Relaxed structures from a DFT study of these cases:
- a top Si atom (originally bonded to 4 O) carrying 1 HCOO (the surface has 1 H on its O atoms) on amorphous SiO2 with 1.4 free OH per nm²
- a top Si atom (originally bonded to 4 O) carrying 2 HCOO (the surface has 2 H on its O atoms) on amorphous SiO2 with 1.4 free OH per nm²
- a top Si atom (originally bonded to 4 O) on amorphous SiO2 with 1.4 free OH per nm²

They can include metastable forms and reference structures, such as a clean host or a free molecule. Learned potentials proposed many of the starting structures, and made any amorphous part.

A slab (C2H12O62Si29), relaxed in r2SCAN+rVV10 with the first 34 atoms held:
105
Lattice="12.0481 0 0 -0.1842 12.0409 0 0 0 30" pbc="T T F"
H 6.495 8.504 6
H 1.397 2.37 6.221
H 5.891 4.253 6.189
H 11.44 11.547 6.235
O 0.269 11.591 6.618
O 0.771 2.226 6.933
O 8.161 3.645 7.092
H 10.633 4.226 7.212
Si 6.606 3.958 7.436
Si 6.571 8.685 7.449
Si 0.771 0.764 7.654
O 7.192 10.182 7.744
H 2.94 4.14 7.884
Si 9.444 3.98 8.027
O 5.941 2.668 8.148
O 7.549 7.546 8.092
O 5.076 8.57 8.086
O 2.237 0.405 8.21
O 6.488 5.182 8.481
O 9.145 0.083 8.704
O 11.695 0.874 8.784
O 9.067 5.368 8.81
O 3.884 10.753 8.875
O 9.703 2.679 8.951
Si 7.654 6.183 8.968
Si 7.948 10.878 9.001
Si 3.326 0.06 9.346
Si 10.2 1.178 9.301
Si 4.285 9.267 9.312
O 8.806 9.659 9.647
O 2.968 8.441 9.835
O 6.863 11.426 10.101
O 5.329 9.28 10.562
O 2.308 11.819 10.685
Si 3.043 4.289 9.373
O 4.469 1.138 9.634
Si 5.363 2.46 9.623
O 3.101 5.88 9.57
O 4.418 3.696 10.026
O 1.818 3.635 10.218
O 6.685 2.343 10.547
O 7.329 6.411 10.537
Si 2.869 7.048 10.635
O 10.349 1.056 10.882
O 1.435 6.892 11.331
Si 9.115 9.453 11.264
O 9.082 3.2 11.602
O 11.749 3.177 11.672
Si 1.305 3.35 11.743
O 4.115 7.107 11.696
O 10.556 10.04 11.673
Si 7.046 11.536 11.702
Si 7.67 2.463 11.789
O 8.969 7.925 11.791
Si 10.437 2.308 11.924
Si 5.024 8.448 11.944
Si 7.655 6.99 12.01
Si 1.971 0.296 12.148
O 7.973 10.289 12.074
O 8.118 0.862 12.193
O 1.971 1.937 12.234
O 6.428 7.933 12.528
O 0.283 11.812 12.464
O 5.725 11.792 12.59
O 1.597 4.672 12.676
O 11.376 6.035 12.727
Si 0.925 6.194 12.715
O 4.201 9.402 12.917
O 6.852 3.024 13.023
Si 11.228 10.737 12.991
O 7.774 5.828 13.14
O 2.798 11.695 13.243
O 10.312 1.649 13.36
H 4.983 6.1 13.539
H 10.845 6.383 13.458
O -0.018 9.569 13.787
Si 9.098 0.598 13.921
O 1.412 7.237 13.88
O 10.002 11.355 13.9
Si 3.541 10.441 13.959
Si 5.963 11.991 14.249
O 5.36 5.772 14.359
O 7.555 11.644 14.392
Si 7.091 2.62 14.595
Si 6.944 5.561 14.551
Si 1.089 8.678 14.586
O 5.935 1.474 14.823
O 8.501 1.871 14.849
O 2.439 9.576 14.776
O 4.781 11.046 14.851
O 10.181 6.977 15.216
O 7.098 4.086 15.265
O 7.584 6.599 15.618
H 11.043 7.293 15.57
O 0.444 8.256 16.017
O 8.519 8.969 16.041
Si 8.896 7.35 16.122
H -0.101 8.916 16.482
C 9.282 9.94 16.527
H 8.752 10.898 16.524
O 10.411 9.798 16.934
O 9.279 6.931 17.676
C 8.613 7.343 18.777
O 7.666 8.071 18.768
H 9.074 6.915 19.677

A slab (C2H12O62Si29), relaxed in r2SCAN+rVV10 with the first 34 atoms held:
105
Lattice="12.0481 0 0 -0.1842 12.0409 0 0 0 30" pbc="T T F"
H 6.495 8.504 6
H 1.397 2.37 6.221
H 5.891 4.253 6.189
H 11.44 11.547 6.235
O 0.269 11.591 6.618
O 0.771 2.226 6.933
O 8.161 3.645 7.092
H 10.633 4.226 7.212
Si 6.606 3.958 7.436
Si 6.571 8.685 7.449
Si 0.771 0.764 7.654
O 7.192 10.182 7.744
H 2.94 4.14 7.884
Si 9.444 3.98 8.027
O 5.941 2.668 8.148
O 7.549 7.546 8.092
O 5.076 8.57 8.086
O 2.237 0.405 8.21
O 6.488 5.182 8.481
O 9.145 0.083 8.704
O 11.695 0.874 8.784
O 9.067 5.368 8.81
O 3.884 10.753 8.875
O 9.703 2.679 8.951
Si 7.654 6.183 8.968
Si 7.948 10.878 9.001
Si 3.326 0.06 9.346
Si 10.2 1.178 9.301
Si 4.285 9.267 9.312
O 8.806 9.659 9.647
O 2.968 8.441 9.835
O 6.863 11.426 10.101
O 5.329 9.28 10.562
O 2.308 11.819 10.685
Si 3.043 4.29 9.371
O 4.466 1.141 9.637
Si 5.362 2.461 9.622
O 3.08 5.88 9.554
O 4.42 3.699 10.024
O 1.822 3.631 10.223
O 6.689 2.336 10.54
O 7.344 6.398 10.544
Si 2.877 7.046 10.628
O 10.351 1.058 10.883
O 1.446 6.892 11.339
Si 9.124 9.449 11.262
O 9.084 3.202 11.604
O 11.753 3.18 11.675
Si 1.31 3.348 11.746
O 4.129 7.097 11.663
O 10.567 10.034 11.674
Si 7.053 11.532 11.699
Si 7.672 2.464 11.781
O 8.982 7.922 11.789
Si 10.44 2.311 11.924
Si 5.029 8.424 11.941
Si 7.656 6.998 12.014
Si 1.979 0.294 12.15
O 7.995 10.299 12.076
O 8.119 0.864 12.197
O 1.974 1.935 12.242
O 6.456 7.969 12.51
O 0.295 11.806 12.475
O 5.735 11.784 12.592
O 1.603 4.666 12.687
O 11.389 6.037 12.745
Si 0.94 6.193 12.718
O 4.203 9.389 12.91
O 6.845 3.032 13.007
Si 11.232 10.735 12.993
O 7.778 5.86 13.176
O 2.817 11.699 13.238
O 10.319 1.652 13.361
H 10.873 6.391 13.483
O -0.018 9.564 13.799
Si 9.1 0.605 13.914
O 1.422 7.232 13.895
Si 3.56 10.438 13.943
O 10.006 11.359 13.898
Si 5.971 11.986 14.246
O 5.449 6.026 14.378
O 7.564 11.651 14.404
Si 7.077 2.622 14.575
Si 6.992 5.598 14.601
Si 1.112 8.686 14.579
O 5.927 1.473 14.809
O 8.493 1.891 14.83
O 2.454 9.585 14.771
O 4.794 11.037 14.849
H 4.781 5.642 14.948
O 7.024 4.086 15.254
O 10.289 6.984 15.315
H 11.147 7.374 15.61
O 7.719 6.533 15.699
O 0.497 8.281 16.035
O 8.551 8.935 16.13
Si 8.996 7.324 16.221
H -0.02 8.965 16.497
H 8.81 10.88 16.535
C 9.33 9.917 16.559
O 10.467 9.776 16.946
O 9.198 6.992 17.809
H 11.25 6.809 17.924
C 10.333 6.799 18.535
O 10.31 6.631 19.71

A slab (C2H12O62Si29), relaxed in r2SCAN+rVV10 with the first 34 atoms held:
105
Lattice="12.0481 0 0 -0.1842 12.0409 0 0 0 30" pbc="T T F"
H 6.495 8.504 6
H 1.397 2.37 6.221
H 5.891 4.253 6.189
H 11.44 11.547 6.235
O 0.269 11.591 6.618
O 0.771 2.226 6.933
O 8.161 3.645 7.092
H 10.633 4.226 7.212
Si 6.606 3.958 7.436
Si 6.571 8.685 7.449
Si 0.771 0.764 7.654
O 7.192 10.182 7.744
H 2.94 4.14 7.884
Si 9.444 3.98 8.027
O 5.941 2.668 8.148
O 7.549 7.546 8.092
O 5.076 8.57 8.086
O 2.237 0.405 8.21
O 6.488 5.182 8.481
O 9.145 0.083 8.704
O 11.695 0.874 8.784
O 9.067 5.368 8.81
O 3.884 10.753 8.875
O 9.703 2.679 8.951
Si 7.654 6.183 8.968
Si 7.948 10.878 9.001
Si 3.326 0.06 9.346
Si 10.2 1.178 9.301
Si 4.285 9.267 9.312
O 8.806 9.659 9.647
O 2.968 8.441 9.835
O 6.863 11.426 10.101
O 5.329 9.28 10.562
O 2.308 11.819 10.685
Si 3.045 4.288 9.374
O 4.472 1.134 9.635
Si 5.366 2.455 9.622
O 3.105 5.878 9.554
O 4.417 3.685 10.03
O 1.813 3.641 10.224
O 6.707 2.326 10.524
O 7.341 6.393 10.543
Si 2.882 7.045 10.625
O 10.373 1.066 10.884
O 1.446 6.878 11.315
Si 9.112 9.45 11.263
O 9.088 3.201 11.621
O 11.731 3.242 11.704
O 4.117 7.105 11.677
O 10.551 10.045 11.662
Si 7.043 11.531 11.702
Si 7.67 2.454 11.78
Si 1.313 3.358 11.753
O 8.97 7.924 11.769
Si 10.446 2.309 11.919
Si 5.031 8.427 11.947
Si 7.661 6.986 12.02
Si 1.965 0.286 12.148
O 7.968 10.285 12.077
O 8.144 0.856 12.191
O 1.939 1.93 12.231
H 10.939 5.369 12.425
O 6.433 7.913 12.531
O 0.279 11.804 12.465
O 5.73 11.825 12.587
O 1.615 4.669 12.688
Si 0.959 6.199 12.713
O 11.401 6.114 12.817
O 4.222 9.405 12.916
O 6.825 3.013 12.991
Si 11.225 10.722 12.989
O 7.864 5.82 13.122
O 2.807 11.7 13.232
O 10.341 1.66 13.37
O -0.023 9.556 13.777
Si 9.075 0.581 13.911
O 1.414 7.25 13.865
Si 3.544 10.44 13.949
O 9.993 11.368 13.87
Si 5.953 12.01 14.251
O 7.542 11.662 14.397
Si 7.069 2.644 14.565
H 11.095 2.639 14.608
Si 1.086 8.686 14.599
Si 7.959 5.446 14.714
O 5.928 1.497 14.829
O 8.498 1.906 14.794
O 2.439 9.586 14.764
O 4.775 11.063 14.846
O 9.513 5.046 14.95
O 11.527 3.305 15.177
O 7.081 4.125 15.211
O 7.478 6.744 15.529
Si 10.616 4.389 15.908
O 0.552 8.384 16.091
H -0.101 7.676 16.158
O 11.61 5.626 16.423
H 7.639 6.702 16.479
O 9.872 3.697 17.237
C 0.566 5.382 17.311
H 1.173 6.285 17.452
O 8.639 5.478 17.849
O 0.74 4.333 17.853
C 9.006 4.342 18.015
H 8.663 3.703 18.84

A slab (C2H12O62Si29), relaxed in r2SCAN+rVV10 with the first 34 atoms held:
105
Lattice="12.0481 0 0 -0.1842 12.0409 0 0 0 30" pbc="T T F"
H 6.495 8.504 6
H 1.397 2.37 6.221
H 5.891 4.253 6.189
H 11.44 11.547 6.235
O 0.269 11.591 6.618
O 0.771 2.226 6.933
O 8.161 3.645 7.092
H 10.633 4.226 7.212
Si 6.606 3.958 7.436
Si 6.571 8.685 7.449
Si 0.771 0.764 7.654
O 7.192 10.182 7.744
H 2.94 4.14 7.884
Si 9.444 3.98 8.027
O 5.941 2.668 8.148
O 7.549 7.546 8.092
O 5.076 8.57 8.086
O 2.237 0.405 8.21
O 6.488 5.182 8.481
O 9.145 0.083 8.704
O 11.695 0.874 8.784
O 9.067 5.368 8.81
O 3.884 10.753 8.875
O 9.703 2.679 8.951
Si 7.654 6.183 8.968
Si 7.948 10.878 9.001
Si 3.326 0.06 9.346
Si 10.2 1.178 9.301
Si 4.285 9.267 9.312
O 8.806 9.659 9.647
O 2.968 8.441 9.835
O 6.863 11.426 10.101
O 5.329 9.28 10.562
O 2.308 11.819 10.685
Si 3.033 4.292 9.378
O 4.462 1.148 9.638
Si 5.362 2.466 9.623
O 3.015 5.878 9.604
O 4.423 3.712 10.019
O 1.822 3.598 10.215
O 6.699 2.333 10.531
O 7.304 6.41 10.527
Si 2.824 7.065 10.661
O 10.385 1.075 10.886
Si 9.128 9.441 11.263
O 1.391 6.919 11.404
O 9.095 3.209 11.598
O 11.766 3.235 11.701
O 4.08 7.119 11.696
O 10.575 10.006 11.694
Si 7.068 11.533 11.699
Si 7.685 2.455 11.77
Si 1.338 3.363 11.756
O 8.953 7.912 11.757
Si 10.463 2.334 11.909
Si 5.013 8.435 11.942
Si 7.625 6.997 11.999
O 7.998 10.292 12.076
Si 1.994 0.297 12.155
O 8.161 0.86 12.182
O 1.964 1.937 12.251
O 6.42 7.943 12.528
O 0.318 11.786 12.478
O 5.758 11.812 12.592
O 1.721 4.682 12.667
Si 1.037 6.196 12.829
O 4.217 9.434 12.888
O 6.851 2.998 12.998
Si 11.262 10.71 13.007
O 7.738 5.804 13.081
O 11.528 5.909 13.166
O 2.86 11.744 13.236
O 10.341 1.713 13.377
O 0.009 9.558 13.831
Si 9.11 0.606 13.914
Si 3.588 10.473 13.941
O 10.035 11.394 13.87
O 1.523 7.285 13.952
Si 5.997 11.987 14.25
O 7.589 11.653 14.393
H 10.965 3.152 14.462
O 10.075 7.284 14.542
Si 7.064 2.613 14.572
Si 10.79 5.696 14.619
O 11.565 3.896 14.669
Si 7.824 5.392 14.657
Si 1.157 8.737 14.675
O 5.933 1.463 14.828
O 8.499 1.899 14.819
O 2.505 9.64 14.774
O 9.369 4.939 14.854
H 8.937 8.885 14.929
O 4.835 11.033 14.851
O 6.972 4.093 15.218
C 9.682 8.216 15.384
H -0.023 3.74 15.549
O 7.327 6.676 15.503
O 11.686 6.027 16.003
O 0.727 8.54 16.203
H 6.98 6.546 16.387
H 11.838 8.376 16.426
O 10.092 8.384 16.513
O 0.684 4.227 16.871
C 0.425 5.414 16.861
H 0.837 6.115 17.595

A slab (C2H12O62Si29), relaxed in r2SCAN+rVV10 with the first 34 atoms held:
105
Lattice="12.0481 0 0 -0.1842 12.0409 0 0 0 30" pbc="T T F"
H 6.495 8.504 6
H 1.397 2.37 6.221
H 5.891 4.253 6.189
H 11.44 11.547 6.235
O 0.269 11.591 6.618
O 0.771 2.226 6.933
O 8.161 3.645 7.092
H 10.633 4.226 7.212
Si 6.606 3.958 7.436
Si 6.571 8.685 7.449
Si 0.771 0.764 7.654
O 7.192 10.182 7.744
H 2.94 4.14 7.884
Si 9.444 3.98 8.027
O 5.941 2.668 8.148
O 7.549 7.546 8.092
O 5.076 8.57 8.086
O 2.237 0.405 8.21
O 6.488 5.182 8.481
O 9.145 0.083 8.704
O 11.695 0.874 8.784
O 9.067 5.368 8.81
O 3.884 10.753 8.875
O 9.703 2.679 8.951
Si 7.654 6.183 8.968
Si 7.948 10.878 9.001
Si 3.326 0.06 9.346
Si 10.2 1.178 9.301
Si 4.285 9.267 9.312
O 8.806 9.659 9.647
O 2.968 8.441 9.835
O 6.863 11.426 10.101
O 5.329 9.28 10.562
O 2.308 11.819 10.685
Si 2.912 4.273 9.383
Si 5.318 2.516 9.611
O 3 5.865 9.577
O 4.49 1.135 9.656
O 4.277 3.669 10.015
O 1.671 3.623 10.25
O 6.659 2.707 10.475
O 7.39 6.432 10.548
Si 2.887 7.051 10.644
O 10.347 1.025 10.895
Si 9.183 9.523 11.259
O 1.487 6.87 11.414
O 10.703 9.963 11.603
Si 7.633 2.617 11.726
O 9.139 3.227 11.72
O 4.159 7.114 11.661
Si 7.116 11.643 11.681
Si 1.272 3.265 11.808
O 9.029 7.993 11.797
O 7.953 1.049 11.925
Si 5.066 8.441 11.942
O 11.741 2.957 11.994
Si 7.706 7.05 12.01
Si 10.343 2.156 12.057
O 8.165 10.482 12.095
Si 2.074 0.281 12.166
O 2.075 1.91 12.253
O 6.499 8.008 12.498
O 0.396 11.763 12.461
H 11.01 6.778 12.584
O 5.8 11.769 12.628
O 1.621 4.572 12.735
Si 1.106 6.128 12.81
Si 11.663 10.398 12.83
O 6.816 3.235 12.941
O 11.539 6.089 13.001
O 4.303 9.406 12.958
O 7.889 5.946 13.167
O 0.659 9.21 13.167
O 2.891 11.678 13.264
O 10.069 1.4 13.477
O 1.817 7.023 13.98
Si 3.681 10.458 13.994
Si 6.135 0.153 14.223
O 10.774 10.66 14.167
Si 6.845 2.969 14.53
Si 1.418 8.536 14.458
O 7.562 12.026 14.498
Si 9.003 1.042 14.666
O 5.807 1.695 14.699
Si 7.583 5.764 14.788
H 9.806 5.546 14.881
O 2.645 9.549 14.864
O 4.862 11.175 14.89
O 8.294 2.44 15.064
O 6.642 4.447 15.132
O 6.76 6.996 15.41
H 7.244 7.839 15.441
O 9.048 5.595 15.471
O 8.538 9.145 15.553
O 0.412 8.421 15.708
Si 10.718 11.161 15.684
O 9.92 0.384 15.831
O 0.154 11.688 16.177
H 0.611 8.907 16.528
C 9.293 9.078 16.488
O 10.256 9.972 16.736
C 1.057 11.301 17.089
H 9.279 8.285 17.244
H 1.971 0.059 17.266
O 1.087 10.234 17.636
